Relaxed structures: Rb2PdF3Br

One point defect at a time was put into Rb2PdF3Br: Rb vacancy; Pd vacancy. The perfect cell has 28 atoms. Its lattice was held, and the atoms relaxed.

Rb2PdF3Br (Amm2), relaxed in r2SCAN:
{"group": "Amm2", "cell": {"a": 3.86, "b": 10.299, "c": 7.948}, "sites": [["Br", "2b", 0.5, 0, 0.587], ["F", "2b", 0.5, 0, 0.0302], ["F", "4e", 0.5, 0.1916, 0.2742], ["Pd", "2b", 0.5, 0, 0.2841], ["Rb", "4d", 0, 0.2066, 0.9965]]}

Rb2PdF3Br (Amm2), relaxed in r2SCAN+D3(BJ)-ATM:
{"group": "Amm2", "cell": {"a": 3.835, "b": 10.274, "c": 7.844}, "sites": [["Br", "2b", 0.5, 0, 0.5916], ["F", "2b", 0.5, 0, 0.0279], ["F", "4e", 0.5, 0.1918, 0.2742], ["Pd", "2b", 0.5, 0, 0.2849], ["Rb", "4d", 0, 0.2054, 0.9949]]}

A neutral Rb vacancy in Rb2PdF3Br (Amm2), 28-atom cell, spin-polarized, relaxed in r2SCAN:
27
Lattice="0 0 -7.9477 -7.7207 5.1494 -3.9739 7.7207 5.1494 -3.9739" pbc="T T T"
F -1.987 8.385 -13.837
F 1.987 8.385 -13.837
Rb -3.658 7.287 -11.957
Rb 3.658 7.287 -11.957
F -5.74 5.198 -11.733
F 5.74 5.198 -11.733
F -2.06 5.094 -11.572
F 2.06 5.094 -11.572
F -1.987 3.132 -9.691
F 1.987 3.132 -9.691
Pd -5.816 5.183 -9.74
Pd 5.816 5.183 -9.74
Pd -2.046 5.101 -9.579
Pd 2.046 5.101 -9.579
F -2.082 7.061 -9.61
F 2.082 7.061 -9.61
Rb 0 2.113 -8.045
Rb 0 8.027 -7.959
Br -5.961 5.162 -7.371
Br 5.961 5.162 -7.371
Br -2.077 5.092 -7.184
Br 2.077 5.092 -7.184
F -1.854 2.003 -5.804
F 1.854 2.003 -5.804
Rb 0 3.331 -4.118
Rb -3.808 3 -3.984
Rb 3.808 3 -3.984

A neutral Rb vacancy in Rb2PdF3Br (Amm2), 28-atom cell, spin-polarized, relaxed in PBEsol:
27
Lattice="0 0 -8.0714 -7.6923 5.0573 -4.0357 7.6923 5.0573 -4.0357" pbc="T T T"
F -1.981 8.213 -14.073
F 1.981 8.213 -14.073
Rb -3.614 7.187 -12.118
Rb 3.614 7.187 -12.118
F -5.706 5.125 -11.897
F 5.706 5.125 -11.897
F -2.047 4.992 -11.724
F 2.047 4.992 -11.724
Pd -5.798 5.099 -9.911
Pd 5.798 5.099 -9.911
F -1.993 3.043 -9.829
F 1.993 3.043 -9.829
F -2.083 6.96 -9.758
F 2.083 6.96 -9.758
Pd -2.055 5.006 -9.735
Pd 2.055 5.006 -9.735
Rb 0 2.133 -8.115
Rb 0 7.851 -8.052
Br -5.981 5.063 -7.57
Br 5.981 5.063 -7.57
Br -2.098 5 -7.366
Br 2.098 5 -7.366
F -1.842 2.005 -5.888
F 1.842 2.005 -5.888
Rb 0 3.23 -4.117
Rb -3.791 2.91 -4.011
Rb 3.791 2.91 -4.011

A neutral Rb vacancy in Rb2PdF3Br (Amm2), 28-atom cell, spin-polarized, relaxed in r2SCAN+D3(BJ)-ATM:
27
Lattice="0 0 -7.8442 -7.6707 5.1369 -3.9221 7.6707 5.1369 -3.9221" pbc="T T T"
F -1.951 8.354 -13.639
F 1.951 8.354 -13.639
Rb -3.651 7.265 -11.808
Rb 3.651 7.265 -11.808
F -5.71 5.173 -11.592
F 5.71 5.173 -11.592
F -2.04 5.091 -11.452
F 2.04 5.091 -11.452
F -1.964 3.127 -9.576
F 1.964 3.127 -9.576
Pd -5.786 5.163 -9.598
Pd 5.786 5.163 -9.598
Pd -2.02 5.095 -9.46
Pd 2.02 5.095 -9.46
F -2.055 7.052 -9.497
F 2.055 7.052 -9.497
Rb 0 2.093 -7.951
Rb 0 8.026 -7.873
Br -5.916 5.147 -7.228
Br 5.916 5.147 -7.228
Br -2.053 5.085 -7.067
Br 2.053 5.085 -7.067
F -1.85 1.994 -5.726
F 1.85 1.994 -5.726
Rb 0 3.32 -4.075
Rb -3.79 3.002 -3.939
Rb 3.79 3.002 -3.939

A neutral Pd vacancy in Rb2PdF3Br (Amm2), 28-atom cell, spin-polarized, relaxed in r2SCAN:
{"group": "Imm2", "cell": {"a": 10.299, "b": 15.441, "c": 7.948}, "sites": [["Br", "2a", 0, 0, 0.6237], ["Br", "2b", 0, 0.5, 0.5763], ["Br", "4d", 0, 0.2734, 0.5912], ["F", "2a", 0, 0, 0.9228], ["F", "2b", 0, 0.5, 0.0306], ["F", "4c", 0.1906, 0.5, 0.2731], ["F", "4c", 0.2108, 0, 0.2652], ["F", "4d", 0, 0.2565, 0.0408], ["F", "8e", 0.1908, 0.2629, 0.2826], ["Pd", "2b", 0, 0.5, 0.2806], ["Pd", "4d", 0, 0.2656, 0.2913], ["Rb", "8e", 0.1915, 0.1181, 0.0124], ["Rb", "8e", 0.2174, 0.3783, 0.9878]]}

A neutral Pd vacancy in Rb2PdF3Br (Amm2), 28-atom cell, spin-polarized, relaxed in PBEsol:
{"group": "Imm2", "cell": {"a": 10.115, "b": 15.385, "c": 8.071}, "sites": [["Br", "2a", 0, 0, 0.6293], ["Br", "2b", 0, 0.5, 0.5674], ["Br", "4d", 0, 0.2759, 0.5806], ["F", "2a", 0, 0, 0.9216], ["F", "2b", 0, 0.5, 0.033], ["F", "4c", 0.1935, 0.5, 0.2722], ["F", "4c", 0.2152, 0, 0.2667], ["F", "4d", 0, 0.2553, 0.0434], ["F", "8e", 0.1937, 0.2632, 0.2819], ["Pd", "2b", 0, 0.5, 0.2786], ["Pd", "4d", 0, 0.2663, 0.2889], ["Rb", "8e", 0.1945, 0.1172, 0.0159], ["Rb", "8e", 0.221, 0.3788, 0.991]]}

A neutral Pd vacancy in Rb2PdF3Br (Amm2), 28-atom cell, spin-polarized, relaxed in r2SCAN+D3(BJ)-ATM:
{"group": "Imm2", "cell": {"a": 10.274, "b": 15.341, "c": 7.844}, "sites": [["Br", "2a", 0, 0, 0.6162], ["Br", "2b", 0, 0.5, 0.5818], ["Br", "4d", 0, 0.2732, 0.5962], ["F", "2a", 0, 0, 0.9195], ["F", "2b", 0, 0.5, 0.0288], ["F", "4c", 0.1909, 0.5, 0.2743], ["F", "4c", 0.2074, 0, 0.265], ["F", "4d", 0, 0.2573, 0.0386], ["F", "8e", 0.1911, 0.263, 0.2831], ["Pd", "2b", 0, 0.5, 0.2822], ["Pd", "4d", 0, 0.266, 0.2924], ["Rb", "8e", 0.19, 0.1185, 0.0114], ["Rb", "8e", 0.2171, 0.3782, 0.9873]]}

A neutral Pd vacancy in Rb2PdF3Br (Amm2), 28-atom cell, spin-polarized, relaxed in HSE06:
{"group": "Imm2", "cell": {"a": 10.332, "b": 15.644, "c": 8.245}, "sites": [["Br", "2a", 0, 0, 0.6345], ["Br", "2b", 0, 0.5, 0.5604], ["Br", "4d", 0, 0.2893, 0.5805], ["F", "2a", 0, 0, 0.9184], ["F", "2b", 0, 0.5, 0.0352], ["F", "4c", 0.1887, 0.5, 0.2699], ["F", "4c", 0.219, 0, 0.2641], ["F", "4d", 0, 0.2514, 0.0526], ["F", "8e", 0.1894, 0.265, 0.2861], ["Pd", "2b", 0, 0.5, 0.2754], ["Pd", "4d", 0, 0.2678, 0.2924], ["Rb", "8e", 0.1915, 0.1168, 0.0135], ["Rb", "8e", 0.2179, 0.3782, 0.9868]]}
